Relaxed crystal structures

Y2AlH2 (I4/mmm), relaxed in r2SCAN:
{"group": "I4/mmm", "cell": {"a": 3.62, "c": 12.684}, "sites": [["Y", "4e", 0, 0, 0.3525], ["Al", "2a", 0, 0, 0], ["H", "4d", 0, 0.5, 0.25]]}

Zr2PdH2 (I4/mmm), relaxed in r2SCAN:
{"group": "I4/mmm", "cell": {"a": 3.209, "c": 12.534}, "sites": [["Zr", "4e", 0, 0, 0.3571], ["Pd", "2a", 0, 0, 0], ["H", "4d", 0, 0.5, 0.25]]}

Na2PdH2 (I4/mmm), relaxed in r2SCAN:
{"group": "I4/mmm", "cell": {"a": 3.517, "c": 11.24}, "sites": [["Na", "4e", 0, 0, 0.36], ["Pd", "2a", 0, 0, 0], ["H", "4e", 0, 0, 0.1498]]}

Li2PdH2 (I4/mmm), relaxed in r2SCAN:
{"group": "I4/mmm", "cell": {"a": 3.092, "c": 10.257}, "sites": [["Li", "4e", 0, 0, 0.3542], ["Pd", "2a", 0, 0, 0], ["H", "4e", 0, 0, 0.163]]}

Li2PtH2 (Immm), relaxed in r2SCAN:
{"group": "Immm", "cell": {"a": 3.017, "b": 3.255, "c": 10.053}, "sites": [["Li", "4i", 0, 0, 0.3614], ["Pt", "2a", 0, 0, 0], ["H", "4i", 0, 0, 0.1642]]}

Na2PtH2 (Immm), relaxed in r2SCAN:
{"group": "Immm", "cell": {"a": 3.271, "b": 3.857, "c": 10.942}, "sites": [["Na", "4i", 0, 0, 0.3638], ["Pt", "2a", 0, 0, 0], ["H", "4i", 0, 0, 0.1516]]}

Mg2RuH2 (I4/mmm), relaxed in r2SCAN:
{"group": "I4/mmm", "cell": {"a": 3.324, "c": 10.089}, "sites": [["Mg", "4e", 0, 0, 0.3685], ["Ru", "2a", 0, 0, 0], ["H", "4e", 0, 0, 0.1694]]}

Mg2PtH2 (I4/mmm), relaxed in r2SCAN:
{"group": "I4/mmm", "cell": {"a": 3.318, "c": 11.143}, "sites": [["Mg", "4e", 0, 0, 0.3692], ["Pt", "2a", 0, 0, 0], ["H", "4e", 0, 0, 0.1545]]}

Li2NiH2 (I4/mmm), relaxed in r2SCAN:
{"group": "I4/mmm", "cell": {"a": 2.925, "c": 9.873}, "sites": [["Li", "4e", 0, 0, 0.3554], ["Ni", "2a", 0, 0, 0], ["H", "4e", 0, 0, 0.1564]]}

SrAl2H2 (P-3m1), relaxed in r2SCAN:
{"group": "P-3m1", "cell": {"a": 4.516, "c": 4.771}, "sites": [["Sr", "1a", 0, 0, 0], ["Al", "2d", "1/3", "2/3", 0.4591], ["H", "2d", "1/3", "2/3", 0.1034]]}

Li2IrH2 (I4/mmm), relaxed in r2SCAN:
{"group": "I4/mmm", "cell": {"a": 2.934, "c": 10.404}, "sites": [["Li", "4e", 0, 0, 0.3528], ["Ir", "2a", 0, 0, 0], ["H", "4e", 0, 0, 0.1621]]}

Li2PtH2 (I4/mmm), relaxed in r2SCAN:
{"group": "I4/mmm", "cell": {"a": 3.135, "c": 10.073}, "sites": [["Li", "4e", 0, 0, 0.362], ["Pt", "2a", 0, 0, 0], ["H", "4e", 0, 0, 0.164]]}
